Relaxed structures from a DFT study of Mo(OH)Cl adsorbed on Mo/N-terminated β-Mo2N(001)

They can include metastable forms and reference structures, such as a clean host or a free molecule. Learned potentials proposed many of the starting structures, and made any amorphous part.

A slab (ClHMo73N36O), relaxed in rev-vdW-DF2 with the first 72 atoms held:
112
Lattice="12.0037 0 0 -3.0009 9.0027 0 0 0 25" pbc="T T F"
Mo 1.511 1.5 6
Mo 7.512 1.5 6
Mo -1.49 4.501 6
Mo 4.511 4.501 6
Mo 1.51 7.502 6
Mo 7.512 7.502 6
N 0.01 0 6.094
N 6.012 0 6.094
N 3.011 3.001 6.094
N 9.013 3.001 6.094
N 0.01 6.002 6.094
N 6.012 6.002 6.094
Mo 4.511 1.5 6.188
Mo 10.513 1.5 6.188
Mo 1.511 4.501 6.188
Mo 7.512 4.501 6.188
Mo -1.49 7.502 6.188
Mo 4.511 7.502 6.188
Mo 3.011 0 7.997
Mo 9.013 0 7.997
Mo 0.01 3.001 7.997
Mo 6.012 3.001 7.997
Mo 3.011 6.002 7.997
Mo 9.013 6.002 7.997
N 1.511 1.5 8.091
N 7.512 1.5 8.091
N -1.49 4.501 8.091
N 4.511 4.501 8.091
N 1.51 7.502 8.091
N 7.512 7.502 8.091
Mo 0.01 0 8.185
Mo 6.012 0 8.185
Mo 3.011 3.001 8.185
Mo 9.013 3.001 8.185
Mo 0.01 6.002 8.185
Mo 6.012 6.002 8.185
Mo 4.511 1.5 9.993
Mo 10.513 1.5 9.993
Mo 1.511 4.501 9.993
Mo 7.512 4.501 9.993
Mo -1.49 7.502 9.993
Mo 4.511 7.502 9.993
N 3.011 0 10.088
N 9.013 0 10.088
N 0.01 3.001 10.088
N 6.012 3.001 10.088
N 3.011 6.002 10.088
N 9.013 6.002 10.088
Mo 1.511 1.5 10.182
Mo 7.512 1.5 10.182
Mo -1.49 4.501 10.182
Mo 4.511 4.501 10.182
Mo 1.51 7.502 10.182
Mo 7.512 7.502 10.182
Mo 0.01 0 11.99
Mo 6.012 0 11.99
Mo 3.011 3.001 11.99
Mo 9.013 3.001 11.99
Mo 0.01 6.002 11.99
Mo 6.012 6.002 11.99
N 4.511 1.5 12.084
N 10.513 1.5 12.084
N 1.511 4.501 12.084
N 7.512 4.501 12.084
N -1.49 7.502 12.084
N 4.511 7.502 12.084
Mo 3.011 0 12.178
Mo 9.013 0 12.178
Mo 0.01 3.001 12.178
Mo 6.012 3.001 12.178
Mo 3.011 6.002 12.178
Mo 9.013 6.002 12.178
N 3.018 2.997 14.038
N 0.015 6.006 14.025
N 3.03 8.988 14.047
N 0 0.013 14.063
N 9.018 3.005 14.067
Mo 4.534 4.469 14.055
N 6.011 6 14.05
Mo 1.477 7.522 14.073
Mo 1.506 1.542 14.16
Mo 4.521 1.473 14.248
Mo 7.534 1.485 14.168
Mo -1.456 4.505 14.173
Mo 1.458 4.456 14.242
Mo -1.482 7.527 14.249
Mo 7.489 7.52 14.168
Mo 4.587 7.565 14.231
Mo 10.484 1.478 14.26
Mo 7.494 4.481 14.266
Mo 6.036 0.024 16.042
Mo 6.013 2.996 15.968
Mo 8.987 6.001 15.967
Mo 0.014 8.998 15.959
Mo 6.005 8.99 15.996
Mo 2.951 2.966 16.102
Mo 8.986 3.003 16.062
Mo 0.099 3.096 16.071
Mo 0.001 5.956 16.105
Mo 6.055 6.022 16.052
Mo -2.982 8.969 16.053
N 4.572 4.489 16.166
N 1.505 7.558 16.205
N 1.48 1.447 16.306
N 10.453 4.504 16.316
Mo 2.888 5.871 16.271
N 7.531 1.492 16.359
N 7.514 7.518 16.364
Mo 1.768 4.758 17.931
O 0.191 6.016 18.241
Cl 3.269 3.03 18.596
H -0.581 5.603 18.675

A slab (ClHMo73N36O), relaxed in rev-vdW-DF2 with the first 72 atoms held:
112
Lattice="12.0037 0 0 -3.0009 9.0027 0 0 0 25" pbc="T T F"
Mo 1.511 1.5 6
Mo 7.512 1.5 6
Mo -1.49 4.501 6
Mo 4.511 4.501 6
Mo 1.51 7.502 6
Mo 7.512 7.502 6
N 0.01 0 6.094
N 6.012 0 6.094
N 3.011 3.001 6.094
N 9.013 3.001 6.094
N 0.01 6.002 6.094
N 6.012 6.002 6.094
Mo 4.511 1.5 6.188
Mo 10.513 1.5 6.188
Mo 1.511 4.501 6.188
Mo 7.512 4.501 6.188
Mo -1.49 7.502 6.188
Mo 4.511 7.502 6.188
Mo 3.011 0 7.997
Mo 9.013 0 7.997
Mo 0.01 3.001 7.997
Mo 6.012 3.001 7.997
Mo 3.011 6.002 7.997
Mo 9.013 6.002 7.997
N 1.511 1.5 8.091
N 7.512 1.5 8.091
N -1.49 4.501 8.091
N 4.511 4.501 8.091
N 1.51 7.502 8.091
N 7.512 7.502 8.091
Mo 0.01 0 8.185
Mo 6.012 0 8.185
Mo 3.011 3.001 8.185
Mo 9.013 3.001 8.185
Mo 0.01 6.002 8.185
Mo 6.012 6.002 8.185
Mo 4.511 1.5 9.993
Mo 10.513 1.5 9.993
Mo 1.511 4.501 9.993
Mo 7.512 4.501 9.993
Mo -1.49 7.502 9.993
Mo 4.511 7.502 9.993
N 3.011 0 10.088
N 9.013 0 10.088
N 0.01 3.001 10.088
N 6.012 3.001 10.088
N 3.011 6.002 10.088
N 9.013 6.002 10.088
Mo 1.511 1.5 10.182
Mo 7.512 1.5 10.182
Mo -1.49 4.501 10.182
Mo 4.511 4.501 10.182
Mo 1.51 7.502 10.182
Mo 7.512 7.502 10.182
Mo 0.01 0 11.99
Mo 6.012 0 11.99
Mo 3.011 3.001 11.99
Mo 9.013 3.001 11.99
Mo 0.01 6.002 11.99
Mo 6.012 6.002 11.99
N 4.511 1.5 12.084
N 10.513 1.5 12.084
N 1.511 4.501 12.084
N 7.512 4.501 12.084
N -1.49 7.502 12.084
N 4.511 7.502 12.084
Mo 3.011 0 12.178
Mo 9.013 0 12.178
Mo 0.01 3.001 12.178
Mo 6.012 3.001 12.178
Mo 3.011 6.002 12.178
Mo 9.013 6.002 12.178
N 5.998 0.02 14.046
N 3.009 3.004 14.048
N 0.01 6 14.047
N -2.975 8.984 14.045
Mo 1.523 1.489 14.15
N 9.025 2.991 14.07
Mo -1.491 4.482 14.14
Mo 4.508 4.524 14.143
N 6 6.011 14.069
Mo 1.496 7.513 14.149
Mo 7.498 7.495 14.143
Mo 4.458 1.456 14.248
Mo 7.527 1.508 14.157
Mo 7.512 4.503 14.233
Mo -1.439 7.544 14.249
Mo 4.517 7.516 14.25
Mo 10.51 1.487 14.252
Mo 1.511 4.502 14.253
Mo 0 0.041 16.034
Mo 3.017 0.004 15.979
Mo 9.011 0.004 15.979
Mo 0.011 3.001 15.979
Mo 2.963 2.994 16.042
Mo 5.981 2.986 15.998
Mo 0.057 6.005 16.041
Mo 3.017 6.002 15.98
Mo 9.048 6.021 16.014
Mo 3.019 8.949 16.035
Mo 8.886 3.116 16.144
Mo 6.146 5.886 16.154
N 1.513 1.486 16.34
N 7.507 1.451 16.294
N -1.426 4.483 16.256
N 4.442 4.512 16.268
N 1.507 7.51 16.339
N 7.504 7.556 16.262
Mo 7.47 4.495 17.832
O 6.087 3.076 18.141
H 6.412 2.21 18.463
Cl 9.065 6.08 18.531
